Relaxed surfaces of MnTi6Cu4Cd2 (I4/mmm)

Miller indices refer to the conventional cell with roughly a = 3.0 Å, c = 42.1 Å. A slab's termination, or an adsorbate's site, needn't be the most stable one. Unless it was free, the lattice is the bulk crystal's, which may come from another functional.

A (001) slab (2 Cd, 4 Cu, 1 Mn and 6 Ti atoms), relaxed in r2SCAN:
13
Lattice="3.061 0 0 0 3.061 0 0 0 33.5994" pbc="T T F"
Cd 0 0 7.393
Ti 1.531 1.531 9.407
Ti 0 0 11.189
Cu 1.531 1.531 12.645
Cu 0 0 13.921
Ti 1.531 1.531 15.392
Mn 0 0 16.8
Ti 1.531 1.531 18.208
Cu 0 0 19.678
Cu 1.531 1.531 20.954
Ti 0 0 22.411
Ti 1.531 1.531 24.192
Cd 0 0 26.206

A (001) slab with H added as an adsorbate (8 Cd, 16 Cu, 1 H, 4 Mn and 24 Ti atoms), relaxed in r2SCAN with the first 28 atoms held:
53
Lattice="6.122 0 0 0 6.122 0 0 0 33.5994" pbc="T T F"
Cd 0 0 6.143
Cd 3.061 0 6.143
Cd 0 3.061 6.143
Cd 3.061 3.061 6.143
Ti 1.531 1.531 8.157
Ti 4.592 1.531 8.157
Ti 1.531 4.592 8.157
Ti 4.592 4.592 8.157
Ti 0 0 9.939
Ti 3.061 0 9.939
Ti 0 3.061 9.939
Ti 3.061 3.061 9.939
Cu 1.531 1.531 11.395
Cu 4.592 1.531 11.395
Cu 1.531 4.592 11.395
Cu 4.592 4.592 11.395
Cu 0 0 12.671
Cu 3.061 0 12.671
Cu 0 3.061 12.671
Cu 3.061 3.061 12.671
Ti 1.531 1.531 14.142
Ti 4.592 1.531 14.142
Ti 1.531 4.592 14.142
Ti 4.592 4.592 14.142
Mn 0 0 15.55
Mn 3.061 0 15.55
Mn 0 3.061 15.55
Mn 3.061 3.061 15.55
Ti 1.532 1.531 16.959
Ti 4.59 1.531 16.959
Ti 1.53 4.592 16.956
Ti 4.592 4.592 16.956
Cu 0 0.01 18.431
Cu 3.061 0.006 18.428
Cu 0 3.051 18.431
Cu 3.061 3.055 18.428
Cu 1.56 1.531 19.721
Cu 4.562 1.531 19.721
Cu 1.553 4.592 19.687
Cu 4.569 4.592 19.687
Ti 0 3.077 21.122
Ti 0 6.106 21.122
Ti 3.061 3.086 21.213
Ti 3.061 6.098 21.213
Ti 1.468 1.531 22.89
Ti 4.654 1.531 22.89
Ti 1.433 4.592 23
Ti 4.689 4.592 23
Cd 3.061 0.008 24.871
Cd 3.061 3.053 24.871
Cd 0 0.037 25.202
Cd 0 3.024 25.202
H 0 1.531 26.459

A (001) slab with H added as an adsorbate (8 Cd, 16 Cu, 1 H, 4 Mn and 24 Ti atoms), relaxed in r2SCAN with the first 28 atoms held:
53
Lattice="6.122 0 0 0 6.122 0 0 0 33.5994" pbc="T T F"
Cd 0 0 6.143
Cd 3.061 0 6.143
Cd 0 3.061 6.143
Cd 3.061 3.061 6.143
Ti 1.531 1.531 8.157
Ti 4.592 1.531 8.157
Ti 1.531 4.592 8.157
Ti 4.592 4.592 8.157
Ti 0 0 9.939
Ti 3.061 0 9.939
Ti 0 3.061 9.939
Ti 3.061 3.061 9.939
Cu 1.531 1.531 11.395
Cu 4.592 1.531 11.395
Cu 1.531 4.592 11.395
Cu 4.592 4.592 11.395
Cu 0 0 12.671
Cu 3.061 0 12.671
Cu 0 3.061 12.671
Cu 3.061 3.061 12.671
Ti 1.531 1.531 14.142
Ti 4.592 1.531 14.142
Ti 1.531 4.592 14.142
Ti 4.592 4.592 14.142
Mn 0 0 15.55
Mn 3.061 0 15.55
Mn 0 3.061 15.55
Mn 3.061 3.061 15.55
Ti 1.531 1.531 16.958
Ti 4.592 1.531 16.958
Ti 1.531 4.592 16.958
Ti 4.592 4.592 16.957
Cu 0 0 18.431
Cu 3.06 0 18.43
Cu 0 3.06 18.43
Cu 3.06 3.06 18.424
Cu 1.552 1.552 19.707
Cu 4.568 1.552 19.705
Cu 1.552 4.568 19.705
Cu 4.568 4.568 19.704
Ti 6.12 6.12 21.094
Ti 3.061 3.061 21.241
Ti 6.119 3.06 21.169
Ti 3.06 6.119 21.169
Ti 1.463 1.463 22.944
Ti 4.655 1.46 22.95
Ti 1.46 4.655 22.95
Ti 4.656 4.656 22.955
Cd 3.057 3.057 24.846
Cd 3.055 0 24.99
Cd 0 3.055 24.99
Cd 6.121 6.121 25.335
H 0.027 0.027 27.066
